Relaxed structures: Pm-3m SrZrO3(110) on Pn-3m Cu2O(110)

1 cell of SrZrO3(110) on 1 of Cu2O(110), with [001] along [001]; the film is strained by +2.4% and +2.4% in the plane and −1.6% along its normal. The learned potential PET-MAD placed the film on the substrate, for up to three pairs of terminations. DFT then relaxed up to 6 Å on each side of the interface, with the rest of the substrate held and the rest of the film rigid, and the same atoms of each slab alone.

The interface (32 Cu, 37 O, 7 Sr and 7 Zr atoms), relaxed in r2SCAN+rVV10:
83
Lattice="4.2398 0 0 0 5.996 0 0 0 56" pbc="T T F"
Cu 1.817 3.002 6.747
O 2.245 0.005 7.43
O 0.049 3.002 7.4
Cu 3.363 1.411 7.558
Cu 3.365 4.595 7.562
Cu 1.143 0.005 8.877
Cu 0.923 2.997 9.063
O 0.05 0.005 10.376
Cu 3.24 1.518 10.419
O 2.153 3.004 10.443
Cu 3.244 4.486 10.414
Cu 1.06 0 11.898
Cu 1.06 2.998 11.898
O 2.12 0 13.397
Cu 3.18 1.499 13.397
O 0 2.998 13.397
Cu 3.18 4.497 13.397
Cu 1.06 0 14.896
Cu 1.06 2.998 14.896
O 0 0 16.395
Cu 3.18 1.499 16.395
O 2.12 2.998 16.395
Cu 3.18 4.497 16.395
Cu 1.06 0 17.894
Cu 1.06 2.998 17.894
O 2.12 0 19.393
Cu 3.18 1.499 19.393
O 0 2.998 19.393
Cu 3.18 4.497 19.393
Cu 1.06 0 20.892
Cu 1.06 2.998 20.892
O 0 0 22.391
Cu 3.18 1.499 22.391
O 2.12 2.998 22.391
Cu 3.18 4.497 22.391
Cu 1.06 0 23.89
Cu 1.06 2.998 23.89
O 2.317 5.987 25.206
Cu 3.34 1.542 25.286
Cu 3.351 4.463 25.32
O 0.209 3.004 25.553
Cu 0.97 0.03 26.458
Cu 0.947 3.243 27.289
O 3.8 0.332 27.644
Cu 2.989 1.972 28.144
Cu 2.873 4.799 28.168
Cu 0.911 0.589 28.841
O 1.961 3.376 28.926
O 1.913 0.764 30.32
Zr 1.853 2.647 31.117
O 3.988 2.918 31.279
Sr 3.933 5.573 31.337
O 1.851 4.508 32.33
O 1.873 1.571 32.832
Sr 3.978 2.596 34.003
Zr 1.847 5.748 33.997
O 3.972 5.813 33.978
O 1.85 1.261 35.439
O 1.85 4.259 35.439
Zr 1.85 2.76 36.879
O 3.97 2.76 36.879
Sr 3.97 5.758 36.879
O 1.85 1.261 38.32
O 1.85 4.259 38.32
Sr 3.97 2.76 39.76
Zr 1.85 5.758 39.76
O 3.97 5.758 39.76
O 1.85 1.261 41.2
O 1.85 4.259 41.2
Zr 1.85 2.76 42.64
O 3.97 2.76 42.64
Sr 3.97 5.758 42.64
O 1.85 1.261 44.081
O 1.85 4.259 44.081
Sr 3.969 2.556 45.397
O 3.971 5.868 45.532
Zr 1.851 5.728 45.563
O 1.853 1.665 46.6
O 1.851 4.641 47.269
Zr 1.85 2.561 48.332
O 3.972 2.988 48.411
Sr 3.968 5.658 48.405
O 1.852 0.893 49.276

The strained slab of Pm-3m SrZrO3(110) alone (21 O, 7 Sr and 7 Zr atoms), relaxed in r2SCAN+rVV10:
35
Lattice="4.2398 0 0 0 5.996 0 0 0 33.6" pbc="T T F"
O 1.846 0.897 7.285
Zr 1.846 2.557 8.236
O 3.966 2.978 8.17
Sr 3.965 5.652 8.16
O 1.846 4.623 9.294
O 1.846 1.644 9.958
Zr 1.846 5.713 11.002
O 3.966 5.843 11.02
Sr 3.966 2.553 11.155
O 1.846 1.247 12.479
O 1.846 4.245 12.479
Zr 1.846 2.746 13.919
O 3.965 2.746 13.919
Sr 3.965 5.744 13.919
O 1.846 1.247 15.36
O 1.846 4.245 15.36
Sr 3.965 2.746 16.8
Zr 1.846 5.744 16.8
O 3.965 5.744 16.8
O 1.846 1.247 18.24
O 1.846 4.245 18.24
Zr 1.846 2.746 19.68
O 3.965 2.746 19.68
Sr 3.965 5.744 19.68
O 1.846 1.247 21.121
O 1.846 4.245 21.121
Sr 3.965 2.543 22.437
Zr 1.846 5.714 22.603
O 3.966 5.854 22.572
O 1.849 1.652 23.64
O 1.846 4.628 24.309
Zr 1.845 2.547 25.372
Sr 3.964 5.644 25.445
O 3.967 2.975 25.451
O 1.848 0.879 26.316
